Relaxed surfaces of HfTa3Si2 (Fmm2)

Miller indices refer to the conventional cell with roughly a = 5.1 Å, b = 8.8 Å, c = 8.8 Å. A slab's termination, or an adsorbate's site, needn't be the most stable one. Unless it was free, the lattice is the bulk crystal's, which may come from another functional.

A (111) slab (4 Hf, 8 Si and 12 Ta atoms), relaxed in r2SCAN with the first 10 atoms held:
24
Lattice="5.0696 0 0 -1.2773 4.96 0 0 0 29.4966" pbc="T T F"
Si 1.218 2.958 11.77
Ta 3.758 2.252 12.123
Ta 2.481 4.644 13.395
Si -0.059 3.935 13.742
Hf 1.281 1.635 14.107
Ta 3.746 2.27 15.389
Si 3.733 4.911 15.715
Ta 1.203 4.205 16.068
Ta 1.203 1.637 17.339
Si 3.733 0.928 17.687
Si 3.803 0.992 7.596
Ta 2.655 3.365 7.712
Ta 1.261 0.257 8.319
Ta -0.073 2.712 9.384
Si 2.472 2.005 9.829
Hf 2.557 4.693 10.161
Ta 1.222 0.303 11.432
Hf 3.804 3.587 18.054
Ta 1.205 4.218 19.345
Si 2.428 1.9 19.652
Ta -0.09 1.195 20.04
Ta 3.753 3.599 21.105
Si 1.174 2.865 21.744
Hf 2.628 0.548 21.92

A (010) slab (3 Hf, 6 Si and 9 Ta atoms), relaxed in r2SCAN with the first 6 atoms held:
18
Lattice="5.0696 0 0 2.515 4.4017 0 0 0 26.9022" pbc="T T F"
Hf 2.558 1.484 11.945
Ta 5.023 2.915 11.945
Ta 7.55 4.382 13.378
Si 6.287 2.178 14.167
Si 5.01 4.379 14.167
Ta 3.758 2.181 14.957
Hf 6.217 3.608 7.481
Ta 1.08 0.627 7.783
Ta 3.753 2.178 8.793
Si 6.296 2.229 9.741
Si 5.059 4.361 9.741
Ta 0.019 0.011 10.504
Ta 1.231 0.715 16.441
Hf 6.344 3.682 16.412
Ta 3.773 2.19 17.75
Si 6.317 2.187 18.736
Si 5.032 4.4 18.736
Ta 7.583 4.401 19.06

A (110) slab (5 Hf, 10 Si and 15 Ta atoms), relaxed in r2SCAN:
30
Lattice="5.1218 0 0 0 8.7693 0 0 0 25.2571" pbc="T T F"
Ta 0.001 8.735 7.931
Si 3.756 6.509 8.043
Si 3.798 2.156 8.061
Hf 1.214 2.949 8.221
Ta 1.162 5.813 8.421
Ta 2.54 8.732 8.957
Ta 3.882 4.354 9.564
Ta 5.121 1.429 10.386
Si 2.572 2.174 10.4
Si 2.58 6.519 10.444
Hf 5.12 7.322 10.433
Ta 1.2 4.343 11.088
Ta 2.619 8.737 11.918
Si 1.297 2.158 12.629
Hf 3.858 2.964 12.629
Ta 3.858 5.785 12.629
Si 1.297 6.515 12.629
Ta 5.096 8.737 13.339
Ta 1.393 4.343 14.169
Si 0.013 6.519 14.813
Hf 2.595 7.322 14.824
Ta 2.594 1.429 14.871
Si 0.022 2.174 14.857
Ta 3.833 4.354 15.693
Ta 0.053 8.732 16.3
Ta 1.432 5.813 16.837
Hf 1.379 2.949 17.037
Si 3.917 2.156 17.196
Si 3.959 6.509 17.214
Ta 2.592 8.735 17.326

A (001) slab (4 Hf, 8 Si and 12 Ta atoms), relaxed in r2SCAN with the first 12 atoms held:
24
Lattice="5.0893 0 0 2.5447 4.445 0 0 0 31.0761" pbc="T T F"
Ta 2.545 0 11.885
Si 1.272 2.222 12.608
Si 3.817 2.222 12.608
Hf 0 0 13.419
Ta 2.545 1.433 14.807
Ta 5.089 3.012 14.807
Ta 0 0 16.269
Si 1.272 2.222 16.993
Si 3.817 2.222 16.993
Hf 2.545 0 17.804
Ta 5.089 1.433 19.191
Ta 2.545 3.012 19.191
Ta 0 0 7.83
Si 1.272 2.222 8.101
Si 3.817 2.222 8.101
Hf 2.545 0 9.074
Ta 5.089 1.428 10.385
Ta 2.545 3.017 10.385
Ta 2.545 0 20.689
Si 1.272 2.222 21.348
Si 3.817 2.222 21.348
Hf 0 0 22.358
Ta 2.545 1.424 23.423
Ta 5.089 3.021 23.423

A (101) slab (5 Hf, 10 Si and 15 Ta atoms), relaxed in r2SCAN with the first 8 atoms held:
30
Lattice="5.0696 0 0 0 8.8899 0 0 0 25.2341" pbc="T T F"
Ta 5.023 4.445 11.131
Hf 1.281 0 11.902
Si 5.01 2.222 12.595
Ta 2.481 3.012 12.598
Ta 2.481 5.878 12.598
Si 5.01 6.667 12.595
Ta 3.746 0 13.332
Hf 0.003 4.445 14.103
Hf 3.854 0 7.67
Si 2.426 2.211 8.03
Si 2.426 6.678 8.03
Ta 4.925 3.012 8.408
Ta 4.925 5.878 8.408
Ta 1.257 0 8.99
Hf 2.525 4.445 9.531
Ta 3.771 1.458 10.385
Si 1.256 2.227 10.415
Si 1.256 6.663 10.415
Ta 3.771 7.432 10.385
Ta 1.186 1.465 14.836
Si 3.691 2.225 14.792
Si 3.691 6.664 14.792
Ta 1.186 7.425 14.836
Ta 2.465 4.445 15.711
Hf 3.762 0 16.356
Ta 0.038 3.022 16.81
Ta 0.038 5.868 16.81
Si 2.514 2.279 17.206
Si 2.514 6.611 17.206
Ta 1.227 0 17.29

A (131) slab (5 Hf, 10 Si and 15 Ta atoms), relaxed in r2SCAN with the first 10 atoms held:
30
Lattice="5.0696 0 0 1.2377 7.9594 0 0 0 26.0617" pbc="T T F"
Ta 3.746 4.244 10.984
Si 1.218 0.565 11.187
Si 5.01 2.391 12.416
Hf 3.796 6.709 12.644
Ta 1.203 4.661 12.992
Ta 2.481 1.953 13.073
Ta 6.261 7.895 13.443
Si 3.733 4.217 13.645
Si 2.456 6.043 14.874
Hf 5.073 2.401 15.102
Si 1.268 2.984 7.447
Hf 5.035 7.404 7.753
Ta 3.716 2.576 8.316
Ta 2.467 5.308 8.253
Si 5.008 4.849 8.517
Ta 1.235 0.622 8.577
Si 3.751 6.692 9.966
Hf 1.266 3.094 10.187
Ta 3.752 1.004 10.516
Ta 1.192 6.209 10.598
Ta 2.535 0.423 15.474
Ta 5.014 5.609 15.549
Ta 2.477 3.544 15.916
Si 6.291 7.875 16.046
Si 3.746 1.789 17.592
Hf 2.473 6.019 17.599
Ta 1.233 1.277 17.829
Ta 5.063 4.044 17.781
Ta 4.955 7.214 18.088
Si 2.438 3.556 18.636

A (113) slab (5 Hf, 10 Si and 15 Ta atoms), relaxed in r2SCAN with the first 10 atoms held:
30
Lattice="5.1218 0 0 -1.329 7.9447 0 0 0 25.9692" pbc="T T F"
Ta 3.772 5.488 10.945
Si 2.561 1.185 11.156
Si -0.032 7.288 12.375
Ta 3.878 2.992 12.597
Ta 1.264 5.047 12.991
Hf 2.529 7.735 13.052
Ta 1.243 1.804 13.383
Si 3.825 5.446 13.594
Si 2.561 3.605 14.813
Ta 0.021 7.253 15.035
Si 1.276 6.721 7.43
Ta 0.073 2.343 7.987
Hf 3.767 7.205 8.125
Ta 2.515 4.435 8.253
Si -0.035 4.897 8.495
Ta 2.551 1.173 8.559
Si 3.787 3.042 9.986
Ta 1.289 6.629 10.15
Ta -0.009 0.786 10.511
Hf 1.209 3.509 10.613
Ta 3.922 1.314 15.482
Hf 0.022 4.046 15.476
Ta 2.519 6.124 15.842
Si 1.347 1.732 16.012
Ta 2.557 3.628 17.426
Si -1.28 7.833 17.44
Ta 0.056 5.572 17.78
Hf 2.612 0.431 17.979
Ta -0.092 2.5 17.983
Si 2.545 5.948 18.542

A (100) slab (5 Hf, 10 Si and 15 Ta atoms), relaxed in r2SCAN:
30
Lattice="6.2436 0 0 -0.0853 6.243 0 0 0 27.7233" pbc="T T F"
Si 3.04 6.097 7.646
Hf 2.045 2.085 8.685
Ta 5.18 0.987 8.857
Ta 4.072 4.104 8.927
Ta 0.862 5.304 8.927
Si 3.095 -0.001 10.046
Si 6.192 3.09 10
Ta 1.004 1.016 11.291
Ta 4.087 2.093 11.317
Ta 2.039 4.119 11.289
Hf 5.148 5.225 11.331
Si 6.182 3.085 12.577
Si 2.997 6.216 12.599
Ta 5.201 0.972 13.862
Hf 2.089 2.121 13.862
Ta 4.083 4.124 13.862
Ta 0.9 5.205 13.862
Si 6.182 3.085 15.146
Si 2.997 6.216 15.125
Ta 1.004 1.016 16.432
Ta 4.087 2.093 16.407
Ta 2.039 4.119 16.434
Hf 5.148 5.225 16.392
Si 3.095 -0.001 17.677
Si 6.192 3.09 17.723
Ta 4.072 4.104 18.796
Ta 0.862 5.304 18.797
Ta 5.18 0.987 18.866
Hf 2.045 2.085 19.038
Si 3.04 6.097 20.077
